Relaxed structures from a DFT study of these cases:
- the reaction Zr(acac)2* + F* + Hacac(g) → Zr(acac)3* + HF(g) at a top Zr atom (originally bonded to already come out onto the surface, 6.4 Å from its site, and has 6 F) on fluorinated monoclinic ZrO2(-111), with 18.0 F per nm²
- the reaction Zr(acac)3* + F* → Zr vacancy + ZrF(acac)3(g) at a top Zr atom (originally bonded to already come out onto the surface, 6.4 Å from its site, and has 6 F) on fluorinated monoclinic ZrO2(-111), with 18.0 F per nm²
- the reaction Zr* + 4 F* → Zr vacancy + ZrF4(g) at a top Zr atom (originally bonded to already come out onto the surface, 6.4 Å from its site, and has 6 F) on fluorinated monoclinic ZrO2(-111), with 18.0 F per nm²
- the reaction Zr* + 4 F* + 3 Hacac(g) → Zr vacancy + ZrF(acac)3(g) + 3 HF(g) at a top Zr atom (originally bonded to already come out onto the surface, 6.4 Å from its site, and has 6 F) on fluorinated monoclinic ZrO2(-111), with 18.0 F per nm²
- the reaction Zr(acac)2* + F* + Sn(acac)2(g) → Zr(acac)3* + SnF(acac)(g) at a top Zr atom (originally bonded to already come out onto the surface, 6.4 Å from its site, and has 6 F) on fluorinated monoclinic ZrO2(-111), with 18.0 F per nm²
- the reaction Zr* + 4 F* + 3 Sn(acac)2(g) → Zr vacancy + ZrF(acac)3(g) + 3 SnF(acac)(g) at a top Zr atom (originally bonded to already come out onto the surface, 6.4 Å from its site, and has 6 F) on fluorinated monoclinic ZrO2(-111), with 18.0 F per nm²
- a top Zr atom (originally bonded to already come out onto the surface, 6.4 Å from its site, and has 6 F) carrying 2 acac (the surface has 2 F fewer) on fluorinated monoclinic ZrO2(-111), with 18.0 F per nm²
- a top Zr atom (originally bonded to already come out onto the surface, 6.4 Å from its site, and has 6 F) carrying 3 acac (the surface has 3 F fewer) on fluorinated monoclinic ZrO2(-111), with 18.0 F per nm²

They can include metastable forms and reference structures, such as a clean host or a free molecule. Learned potentials proposed many of the starting structures, and made any amorphous part.

A slab (C15F45H21O54Zr36), relaxed in r2SCAN+rVV10 with the first 48 atoms held:
171
Lattice="11.9703 0 0 -4.9808 11.1149 0 0 0 30" pbc="T T F"
F 9.416 1.998 6.005
F 3.769 5.708 6.004
F -1.879 9.416 6
F 6.556 1.361 6.582
F 0.907 5.067 6.582
F 7.224 8.771 6.582
F 2.499 2.951 6.812
F 8.819 6.657 6.812
F 3.168 10.36 6.813
F -0.054 2.424 6.918
F 6.268 6.127 6.92
F 0.618 9.832 6.919
F 1.662 0.015 7.116
F 7.983 3.722 7.116
F 2.332 7.427 7.116
F 10.669 0.321 7.457
F 5.018 4.027 7.457
F -0.633 7.733 7.457
Zr 9.733 2.516 7.792
Zr 4.082 6.221 7.793
Zr -1.568 9.925 7.79
O 4.276 0.652 7.855
O -1.375 4.358 7.854
O 4.945 8.062 7.856
Zr 6.382 0.217 8.083
Zr 0.73 3.923 8.081
Zr 7.05 7.628 8.082
Zr 3.832 2.529 8.253
Zr -1.818 6.235 8.253
Zr 4.502 9.94 8.254
F 8.421 0.907 8.529
F 2.77 4.612 8.528
F -2.88 8.319 8.529
Zr 0.496 0.382 8.725
Zr 6.815 4.087 8.724
Zr 1.165 7.793 8.724
F 1.828 2.098 8.913
F 8.149 5.802 8.914
F 2.499 9.507 8.915
O 5.924 2.207 8.965
O 0.273 5.912 8.964
O 6.593 9.617 8.966
O -0.662 2.122 9.224
O 5.658 5.827 9.225
O 0.008 9.533 9.225
O 8.57 3.279 9.473
O 2.92 6.984 9.473
O -2.73 10.69 9.473
O 3.842 2.971 10.2
O -1.807 6.653 10.207
O 4.541 10.413 10.19
O 6.671 0.248 10.524
O 1.003 3.937 10.54
O 7.342 7.64 10.559
O 0.22 0.3 10.83
O 6.555 4.01 10.819
O 0.899 7.705 10.845
Zr 5.535 2.03 11.116
Zr -0.102 5.747 11.173
O 4.903 7.865 11.223
Zr 6.227 9.425 11.153
O 4.247 0.463 11.253
Zr -0.249 2.351 11.314
O -1.394 4.152 11.345
Zr 0.386 9.784 11.327
Zr 6.033 6.077 11.352
Zr 8.627 3.568 11.477
Zr 2.966 7.232 11.529
O 4.082 5.427 11.609
O -1.566 9.168 11.585
Zr -2.696 10.999 11.552
Zr 8.462 0.147 11.743
O 9.756 1.752 11.665
Zr 2.77 3.837 11.813
Zr -2.834 7.588 11.791
O 2.458 9.323 12.03
O 1.746 1.91 12.09
O 8.106 5.577 12.093
O 7.344 2.003 12.32
O 1.666 5.661 12.388
O -3.958 9.41 12.363
O 4.49 2.866 12.68
O -1.146 6.641 12.704
O 5.115 10.245 12.68
F -0.197 2.709 13.406
O 6.076 6.557 13.396
O 0.486 10.155 13.39
O 3.291 7.477 13.628
O 2.757 0.085 13.664
F 8.91 3.714 13.681
O 8.1 0.071 13.926
O -3.232 7.462 13.911
O 2.453 3.692 13.96
O 0.166 0.168 14.141
Zr 2.207 9.235 14.121
O 6.507 3.894 14.159
Zr 7.691 5.563 14.174
F 0.804 7.591 14.271
Zr 1.467 1.736 14.388
Zr 7.559 2.079 14.469
F -0.002 5.279 14.632
F 6.289 8.88 14.638
Zr -3.55 9.521 14.618
Zr 4.575 3.39 14.655
Zr 2.036 5.691 14.701
Zr 5.272 10.918 14.669
O 5.726 1.448 14.802
Zr -1.27 7.024 14.775
O 4.133 5.345 14.969
O -1.492 9.049 14.95
Zr -0.613 10.926 15.048
F 9.616 1.702 15.061
Zr 4.876 7.211 15.142
F 3.981 9.306 15.318
F 9.361 5.553 15.448
F 3.363 1.85 15.487
F 6.674 6.189 15.827
F 1.186 9.859 15.765
F 2.698 7.277 15.931
F -3.041 11.075 15.929
F 0.624 2.353 15.98
F 7.739 2.972 16.322
F -3.779 8.574 16.304
F 1.859 4.826 16.397
F 5.756 10.746 16.528
F 5.327 3.469 16.605
F -0.567 6.997 16.591
F 5.039 7.651 17.001
O -0.645 10.988 17.128
H -1.042 3.223 17.29
O 6.904 0.809 17.61
H -1.731 8.605 17.831
H 3.932 10.052 17.946
H 7.081 7.577 18.064
C -0.372 10.195 18.1
Zr 6.577 2.808 18.194
C -1.124 3.655 18.293
H -0.478 4.531 18.33
C 2.012 10.851 18.323
H 2.19 1.429 18.449
C 9.417 3.981 18.541
H -2.24 6.092 18.534
C 8.985 5.312 18.59
C -1.499 9.353 18.594
O 4.534 2.621 18.738
O 8.625 2.987 18.714
O 6.694 4.805 18.693
H -2.395 9.969 18.698
C 0.902 10.075 18.656
C 7.654 5.672 18.764
C 3.372 10.471 18.79
H -0.785 2.883 18.986
C 7.263 7.081 19.022
H 8.897 0.245 19.114
H 2.014 3.028 19.119
C 2.36 2.019 19.356
H 1.054 9.272 19.365
H 8.054 7.624 19.537
H -1.259 8.852 19.53
C 3.825 2.054 19.629
H 6.33 7.115 19.582
H 3.341 9.717 19.574
H 1.787 1.601 20.181
O 6.621 1.97 20.152
C 4.392 1.484 20.774
C 5.77 1.469 20.971
H 3.751 1.023 21.511
H 2.012 11.103 21.856
C 6.364 0.821 22.181
H 7.019 1.532 22.687
H 5.607 0.456 22.871

A slab (C15F45H21O54Zr36), relaxed in r2SCAN+rVV10 with the first 48 atoms held:
171
Lattice="11.9703 0 0 -4.9808 11.1149 0 0 0 30" pbc="T T F"
F 9.416 1.998 6.005
F 3.769 5.708 6.004
F -1.879 9.416 6
F 6.556 1.361 6.582
F 0.907 5.067 6.582
F 7.224 8.771 6.582
F 2.499 2.951 6.812
F 8.819 6.657 6.812
F 3.168 10.36 6.813
F -0.054 2.424 6.918
F 6.268 6.127 6.92
F 0.618 9.832 6.919
F 1.662 0.015 7.116
F 7.983 3.722 7.116
F 2.332 7.427 7.116
F 10.669 0.321 7.457
F 5.018 4.027 7.457
F -0.633 7.733 7.457
Zr 9.733 2.516 7.792
Zr 4.082 6.221 7.793
Zr -1.568 9.925 7.79
O 4.276 0.652 7.855
O -1.375 4.358 7.854
O 4.945 8.062 7.856
Zr 6.382 0.217 8.083
Zr 0.73 3.923 8.081
Zr 7.05 7.628 8.082
Zr 3.832 2.529 8.253
Zr -1.818 6.235 8.253
Zr 4.502 9.94 8.254
F 8.421 0.907 8.529
F 2.77 4.612 8.528
F -2.88 8.319 8.529
Zr 0.496 0.382 8.725
Zr 6.815 4.087 8.724
Zr 1.165 7.793 8.724
F 1.828 2.098 8.913
F 8.149 5.802 8.914
F 2.499 9.507 8.915
O 5.924 2.207 8.965
O 0.273 5.912 8.964
O 6.593 9.617 8.966
O -0.662 2.122 9.224
O 5.658 5.827 9.225
O 0.008 9.533 9.225
O 8.57 3.279 9.473
O 2.92 6.984 9.473
O -2.73 10.69 9.473
O 3.845 2.949 10.212
O -1.805 6.663 10.202
O 4.53 10.399 10.194
O 1.009 3.936 10.542
O 7.341 7.631 10.549
O 6.665 0.253 10.553
O 0.227 0.308 10.816
O 6.555 4.002 10.827
O 0.893 7.703 10.841
Zr 6.208 9.432 11.147
Zr 5.542 2.038 11.164
Zr -0.1 5.739 11.168
O 4.909 7.863 11.239
O 4.244 0.46 11.324
Zr -0.256 2.359 11.283
O -1.403 4.157 11.323
Zr 6.039 6.074 11.348
Zr 0.405 9.776 11.343
Zr 8.619 3.55 11.488
Zr 2.964 7.244 11.523
Zr -2.688 10.986 11.524
O 9.754 1.755 11.616
O 4.084 5.43 11.589
O -1.568 9.165 11.604
Zr 8.464 0.153 11.778
Zr 2.808 3.841 11.82
Zr -2.843 7.568 11.777
O 2.47 9.308 12.035
O 1.756 1.888 12.088
O 8.101 5.571 12.1
O -3.962 9.413 12.317
O 7.346 2.008 12.381
O 1.677 5.669 12.375
O 4.507 2.883 12.726
O -1.176 6.619 12.69
O 5.174 10.283 12.694
F -0.196 2.779 13.356
O 6.071 6.503 13.394
O 0.512 10.135 13.391
O 3.311 7.482 13.616
F 8.859 3.734 13.682
O 2.66 0.052 13.82
O 8.101 0.025 13.889
O 2.457 3.71 13.946
O -3.275 7.455 13.931
Zr 7.687 5.519 14.194
F 0.794 7.59 14.167
Zr 2.217 9.231 14.163
O 0.211 0.162 14.269
Zr 1.43 1.819 14.303
O 6.485 3.876 14.375
Zr -3.53 9.492 14.504
Zr 7.582 2.029 14.607
F 0.017 5.262 14.583
Zr 2.041 5.729 14.641
F 9.779 1.761 14.728
F 6.325 8.843 14.667
Zr 5.265 10.924 14.734
Zr 4.555 3.375 14.788
Zr -1.254 7.012 14.754
O 5.692 1.459 14.878
O 4.127 5.375 14.94
O -1.524 9.011 14.883
Zr 4.891 7.215 15.1
Zr -0.568 10.912 15.053
F 4.022 9.278 15.333
F 9.379 5.565 15.448
F 3.244 1.777 15.469
F 6.753 6.319 15.82
F 1.158 9.85 15.808
F 2.607 7.335 15.88
F 0.633 2.307 15.964
F 8.036 0.757 16.3
F 7.984 3.129 16.328
F 1.881 4.805 16.319
F -3.766 9.5 16.4
F -0.464 6.992 16.521
F 5.769 10.83 16.568
O 4.785 3.494 16.878
F -1.093 10.813 16.895
F 4.953 7.494 17.01
H -0.001 3.974 17.337
H 3.871 5.663 17.82
C 4.258 3.559 18.039
O 6.047 1.278 18.098
Zr 8.012 1.87 18.153
C -0.312 4.284 18.336
H 6.363 6.27 18.296
O 9.822 2.817 18.413
C -1.768 4.052 18.477
C 3.659 4.847 18.502
H -0.041 5.327 18.478
O 9.021 0.118 18.637
H 2.576 4.734 18.575
C 9.312 5.1 18.67
H -2.253 6.101 18.715
H 6.385 9.99 18.744
O 7.328 3.813 18.759
C 7.929 4.937 18.829
H 5.078 8.853 18.844
C 5.018 1.351 18.875
C 4.194 2.46 18.911
H 0.225 3.635 19.033
C 7.071 6.125 19.115
H 7.655 7.035 19.232
H -0.37 10.433 19.161
C 5.588 9.639 19.406
H 4.039 5.081 19.499
H 3.5 2.537 19.738
C 4.648 10.763 19.658
C 4.811 0.191 19.786
H 6.487 5.936 20.019
O 7.78 1.732 20.289
H 6.008 9.241 20.328
H 0.748 11.111 20.344
H 3.978 0.346 20.469
C 9.402 0.146 20.945
C 8.445 1.128 21.198
H 4.944 10.813 21.778
C 8.114 1.527 22.603
H 8.282 2.6 22.716
H 7.051 1.354 22.783
H 8.701 0.984 23.34

A slab (C15F45H21O54Zr36), relaxed in r2SCAN+rVV10 with the first 48 atoms held:
171
Lattice="11.9703 0 0 -4.9808 11.1149 0 0 0 30" pbc="T T F"
F 9.416 1.998 6.005
F 3.769 5.708 6.004
F -1.879 9.416 6
F 6.556 1.361 6.582
F 0.907 5.067 6.582
F 7.224 8.771 6.582
F 2.499 2.951 6.812
F 8.819 6.657 6.812
F 3.168 10.36 6.813
F -0.054 2.424 6.918
F 6.268 6.127 6.92
F 0.618 9.832 6.919
F 1.662 0.015 7.116
F 7.983 3.722 7.116
F 2.332 7.427 7.116
F 10.669 0.321 7.457
F 5.018 4.027 7.457
F -0.633 7.733 7.457
Zr 9.733 2.516 7.792
Zr 4.082 6.221 7.793
Zr -1.568 9.925 7.79
O 4.276 0.652 7.855
O -1.375 4.358 7.854
O 4.945 8.062 7.856
Zr 6.382 0.217 8.083
Zr 0.73 3.923 8.081
Zr 7.05 7.628 8.082
Zr 3.832 2.529 8.253
Zr -1.818 6.235 8.253
Zr 4.502 9.94 8.254
F 8.421 0.907 8.529
F 2.77 4.612 8.528
F -2.88 8.319 8.529
Zr 0.496 0.382 8.725
Zr 6.815 4.087 8.724
Zr 1.165 7.793 8.724
F 1.828 2.098 8.913
F 8.149 5.802 8.914
F 2.499 9.507 8.915
O 5.924 2.207 8.965
O 0.273 5.912 8.964
O 6.593 9.617 8.966
O -0.662 2.122 9.224
O 5.658 5.827 9.225
O 0.008 9.533 9.225
O 8.57 3.279 9.473
O 2.92 6.984 9.473
O -2.73 10.69 9.473
O 3.84 2.965 10.203
O -1.809 6.65 10.204
O 4.537 10.405 10.193
O 6.668 0.244 10.531
O 1.001 3.934 10.536
O 7.342 7.64 10.554
O 0.221 0.301 10.83
O 6.554 4.008 10.819
O 0.898 7.706 10.845
Zr 5.529 2.029 11.121
Zr -0.097 5.744 11.165
O 4.905 7.869 11.234
Zr 6.228 9.427 11.154
O 4.246 0.461 11.264
Zr -0.253 2.351 11.305
Zr 6.032 6.077 11.346
Zr 0.386 9.783 11.345
O -1.393 4.151 11.353
Zr 8.627 3.564 11.475
Zr 2.964 7.236 11.531
O 9.747 1.751 11.644
O 4.082 5.429 11.599
O -1.569 9.164 11.583
Zr -2.693 10.993 11.554
Zr 8.462 0.138 11.749
Zr 2.778 3.841 11.816
Zr -2.839 7.586 11.784
O 2.455 9.321 12.045
O 1.743 1.909 12.09
O 8.102 5.574 12.09
O 7.339 1.997 12.318
O 1.67 5.66 12.372
O -3.96 9.409 12.365
O 4.499 2.878 12.695
O -1.155 6.635 12.691
O 5.143 10.277 12.685
F -0.224 2.645 13.408
O 6.067 6.535 13.392
O 0.472 10.143 13.414
O 3.29 7.471 13.625
O 2.754 0.078 13.669
F 8.897 3.706 13.677
O 8.089 0.051 13.928
O -3.237 7.451 13.907
O 2.446 3.698 13.953
Zr 2.183 9.225 14.145
O 6.507 3.882 14.199
Zr 7.684 5.554 14.169
F 0.795 7.569 14.216
O 0.205 0.129 14.25
Zr 1.479 1.745 14.361
Zr 7.54 2.046 14.45
F -0.004 5.229 14.555
F 6.283 8.861 14.629
Zr -3.535 9.491 14.622
Zr 4.575 3.391 14.69
Zr 2.02 5.693 14.697
Zr -1.261 6.987 14.75
Zr 5.277 10.906 14.693
O 5.708 1.427 14.829
F 9.613 1.692 15.03
O 4.116 5.345 14.981
O -1.474 9.004 14.954
Zr 4.869 7.208 15.129
Zr -0.648 10.909 15.116
F 3.984 9.295 15.306
F 9.358 5.539 15.449
F 3.34 1.867 15.485
F 6.676 6.2 15.818
F 1.17 9.856 15.809
F 2.646 7.312 15.909
F 0.645 2.318 15.97
F -2.832 10.958 15.976
F 7.707 2.834 16.333
F -3.822 8.57 16.311
F 1.834 4.834 16.389
F -0.44 6.902 16.513
F 5.701 10.726 16.564
F 5.315 3.502 16.653
F 4.992 7.609 16.998
O 4.431 0.026 17.205
H -0.859 3.762 17.175
H -2.275 9.076 17.759
H 2.365 9.476 17.837
H -0.585 8.625 17.859
H 4.053 9.95 17.928
O 7.273 0.919 18.169
Zr 6.695 2.95 18.231
C -0.984 4.074 18.217
H 6.797 7.687 18.207
C -1.359 9.224 18.341
C -0.986 10.665 18.306
H -0.389 4.972 18.366
O 8.804 3.248 18.525
C 9.536 4.29 18.471
C 3.133 9.855 18.513
C 9.024 5.589 18.644
O 6.761 4.952 18.652
H -2.247 6.413 18.671
O 4.784 2.347 18.794
H -0.614 3.246 18.823
C 7.675 5.862 18.8
C 7.728 0.082 19.025
C 7.189 7.23 19.119
H 3.31 9.14 19.313
H -1.522 8.874 19.358
C 3.821 0.316 19.47
H 7.986 7.857 19.512
C 4.135 1.658 19.65
H 6.36 7.168 19.824
O 6.944 2.567 20.313
H -1.636 10.927 20.299
C 7.869 0.392 20.384
H 3.002 3.172 20.582
C 3.697 2.384 20.883
C 7.464 1.594 20.959
H 3.292 10.744 21.033
H 4.561 2.877 21.331
H 3.211 1.731 21.604
C 7.598 1.809 22.435
H 8.184 2.713 22.61
H 8.067 0.965 22.936
H 6.61 1.982 22.866

A slab (C15F45H21O54Zr36), relaxed in r2SCAN+rVV10 with the first 48 atoms held:
171
Lattice="11.9703 0 0 -4.9808 11.1149 0 0 0 30" pbc="T T F"
F 9.416 1.998 6.005
F 3.769 5.708 6.004
F -1.879 9.416 6
F 6.556 1.361 6.582
F 0.907 5.067 6.582
F 7.224 8.771 6.582
F 2.499 2.951 6.812
F 8.819 6.657 6.812
F 3.168 10.36 6.813
F -0.054 2.424 6.918
F 6.268 6.127 6.92
F 0.618 9.832 6.919
F 1.662 0.015 7.116
F 7.983 3.722 7.116
F 2.332 7.427 7.116
F 10.669 0.321 7.457
F 5.018 4.027 7.457
F -0.633 7.733 7.457
Zr 9.733 2.516 7.792
Zr 4.082 6.221 7.793
Zr -1.568 9.925 7.79
O 4.276 0.652 7.855
O -1.375 4.358 7.854
O 4.945 8.062 7.856
Zr 6.382 0.217 8.083
Zr 0.73 3.923 8.081
Zr 7.05 7.628 8.082
Zr 3.832 2.529 8.253
Zr -1.818 6.235 8.253
Zr 4.502 9.94 8.254
F 8.421 0.907 8.529
F 2.77 4.612 8.528
F -2.88 8.319 8.529
Zr 0.496 0.382 8.725
Zr 6.815 4.087 8.724
Zr 1.165 7.793 8.724
F 1.828 2.098 8.913
F 8.149 5.802 8.914
F 2.499 9.507 8.915
O 5.924 2.207 8.965
O 0.273 5.912 8.964
O 6.593 9.617 8.966
O -0.662 2.122 9.224
O 5.658 5.827 9.225
O 0.008 9.533 9.225
O 8.57 3.279 9.473
O 2.92 6.984 9.473
O -2.73 10.69 9.473
O 3.844 2.953 10.206
O -1.814 6.646 10.204
O 4.523 10.395 10.201
O 0.997 3.935 10.527
O 7.336 7.639 10.549
O 6.679 0.244 10.555
O 0.219 0.297 10.826
O 6.553 4 10.823
O 0.898 7.707 10.844
Zr 5.544 2.027 11.138
Zr 6.225 9.426 11.146
Zr -0.105 5.744 11.166
O 4.252 0.461 11.287
Zr -0.261 2.356 11.284
Zr 6.028 6.077 11.346
O 4.905 7.868 11.257
Zr 0.393 9.777 11.339
O -1.397 4.15 11.364
Zr 8.621 3.55 11.484
Zr 2.96 7.236 11.537
Zr -2.694 10.974 11.54
O 9.746 1.745 11.594
O 4.074 5.429 11.583
O -1.572 9.156 11.565
Zr 8.464 0.142 11.788
Zr 2.783 3.846 11.805
Zr -2.843 7.582 11.789
O 1.744 1.903 12.074
O 8.076 5.576 12.094
O 2.464 9.306 12.067
O 7.36 2.004 12.362
O 1.663 5.661 12.367
O -3.974 9.403 12.367
O 4.523 2.913 12.694
O -1.166 6.626 12.69
O 5.158 10.287 12.689
F -0.212 2.667 13.39
O 6.024 6.487 13.413
O 0.47 10.111 13.397
O 2.704 0.041 13.651
F 8.864 3.757 13.692
O 3.284 7.436 13.651
O 2.448 3.708 13.935
O -3.257 7.442 13.909
O 3.089 11.108 13.988
Zr 7.663 5.567 14.177
F 0.794 7.534 14.235
Zr 2.174 9.199 14.171
Zr 1.453 1.732 14.295
O 0.213 0.093 14.39
O 6.524 3.867 14.426
F 9.733 1.668 14.61
Zr 7.556 2.046 14.56
F -0.013 5.21 14.564
O 5.705 1.395 14.72
Zr 4.565 3.349 14.703
Zr 2.022 5.672 14.691
F 6.265 8.838 14.696
Zr -3.516 9.462 14.655
Zr 5.252 10.834 14.707
Zr -1.265 6.968 14.766
O -1.456 8.97 14.88
Zr -0.648 10.887 15.037
O 4.115 5.302 15.067
Zr 4.848 7.167 15.197
F 3.295 1.788 15.334
F 3.972 9.243 15.367
F 9.321 5.569 15.475
H -1.499 3.38 15.837
F 6.678 6.232 15.844
F 1.101 9.811 15.815
F 2.648 7.277 15.937
F 0.793 2.322 15.986
F -2.652 10.821 16.044
F -3.797 8.546 16.339
F 1.791 4.839 16.395
O 7.997 2.578 16.507
F -0.497 6.917 16.542
F 5.438 10.986 16.635
F 4.929 3.033 16.735
C 10.261 3.247 16.895
F 4.624 0.446 16.969
H 10.605 2.24 17.15
F 4.987 7.554 17.075
C 8.81 3.345 17.19
H -1.138 3.981 17.455
C 8.392 4.274 18.128
H 2.583 9.098 18.058
H 3.983 10.148 18.122
H 1.054 3.799 18.201
O 6.784 0.487 18.445
H 9.141 5.003 18.41
H -2.621 9.15 18.372
Zr 5.131 1.784 18.522
H 6.216 6.328 18.603
C 7.125 4.438 18.716
C 3.186 9.715 18.731
O 6.262 3.519 18.753
O 3.307 2.634 18.936
C 2.096 2.208 19.098
C 1.795 0.861 19.209
C 1.055 3.266 19.155
O 4.029 0.113 19.345
H 0.757 0.564 19.251
C 6.766 5.74 19.348
C 2.33 10.796 19.291
C -2.2 10.98 19.316
H 0.068 2.857 19.358
C -2.599 9.544 19.395
H 3.619 9.083 19.502
H 7.648 6.312 19.63
H -3.598 9.418 19.81
H 1.328 3.992 19.924
H -1.862 8.976 19.961
H 6.109 5.581 20.203
O 5.711 1.723 20.569
C 2.127 10.931 20.668
C 6.363 0.851 21.236
H 2.627 10.237 21.327
C 6.299 1.009 22.724
H 5.258 0.925 23.043
H 6.633 2.012 22.992
H 6.9 0.269 23.247
